Relaxed structures: Si0.09375Ge0.90625/Si0.59375Ge0.28125Sn0.125 on Si0.75Ge0.25(001)

Each layer is strained to the substrate's lattice, and an alloy is one quasirandom cell.

A superlattice of the two layers (Ge53Si37Sn6), relaxed in r2SCAN:
96
Lattice="7.7584 0 0 0 7.7584 0 0 0 34.3805" pbc="T T T"
Ge 3.878 3.859 0.624
Ge 3.849 0.011 0.674
Ge 7.756 3.984 0.722
Si 0.027 7.641 0.826
Ge 5.81 0.003 2.146
Ge 1.961 3.892 2.12
Ge 5.795 3.862 2.134
Si 1.949 7.733 2.136
Ge 1.935 1.911 3.525
Si 5.822 1.936 3.544
Ge 1.977 5.837 3.569
Ge 5.783 5.81 3.582
Ge 3.902 1.933 4.961
Ge 7.734 1.935 4.966
Ge 0.003 5.816 4.984
Ge 3.878 5.817 5.05
Ge 7.754 0 6.433
Ge 0 3.873 6.429
Ge 3.88 3.856 6.449
Ge 3.884 0.017 6.453
Ge 1.936 0.007 7.888
Ge 5.823 0.003 7.893
Ge 1.935 3.869 7.886
Ge 5.825 3.873 7.893
Ge 1.936 1.941 9.34
Ge 5.823 1.937 9.345
Ge 1.939 5.816 9.334
Ge 5.82 5.82 9.339
Ge 0.003 1.925 10.789
Ge 3.878 1.938 10.786
Ge 0 5.835 10.795
Ge 3.881 5.82 10.791
Si 0.021 0.009 12.184
Ge 3.862 0.004 12.247
Ge 3.886 3.875 12.241
Ge 7.752 3.873 12.233
Si 1.882 0.007 13.588
Ge 5.884 0.033 13.62
Ge 5.824 3.849 13.708
Ge 1.935 3.876 13.676
Ge 1.891 5.883 15.038
Ge 1.912 1.878 15.06
Si 5.842 1.904 15.094
Ge 5.859 5.855 15.077
Ge 3.864 5.959 16.412
Ge 3.897 1.809 16.453
Ge 7.739 1.909 16.553
Ge 0.009 5.852 16.583
Sn 3.864 3.913 17.918
Si 0.002 0.009 18.003
Ge 0.012 3.873 18.011
Si 3.878 7.734 17.959
Si 1.953 7.745 19.347
Si 5.807 7.729 19.328
Si 5.876 3.913 19.429
Si 1.882 3.897 19.475
Si 2.034 1.916 20.708
Ge 5.727 1.924 20.722
Si 1.914 5.848 20.796
Si 5.84 5.839 20.753
Si 3.902 5.851 22.087
Sn 0.034 1.941 22.248
Si 3.845 1.921 22.176
Si 7.728 5.839 22.171
Ge 3.866 3.934 23.525
Si 3.89 7.719 23.505
Si 7.733 7.618 23.647
Si 0.002 4.039 23.676
Ge 1.96 7.598 24.91
Si 1.951 4.054 24.964
Ge 5.788 7.739 24.995
Ge 5.799 3.898 25.053
Sn 1.995 1.95 26.35
Si 5.764 1.911 26.393
Si 1.965 5.827 26.481
Ge 5.794 5.845 26.522
Si 3.842 5.918 27.848
Ge 3.987 1.819 27.935
Ge 0.04 5.848 27.952
Sn 7.662 1.925 28.052
Sn 3.895 3.936 29.393
Si 3.89 7.675 29.363
Ge 7.755 4.001 29.546
Si 0.006 7.64 29.52
Si 5.784 7.648 30.792
Si 1.99 7.708 30.799
Si 1.899 3.914 30.95
Si 5.871 3.971 30.965
Si 2.036 1.899 32.136
Ge 5.728 1.89 32.127
Si 1.951 5.85 32.296
Si 5.817 5.861 32.337
Si 3.856 1.918 33.591
Sn 0.026 1.866 33.662
Si 3.875 5.832 33.659
Si 0.012 5.884 33.681
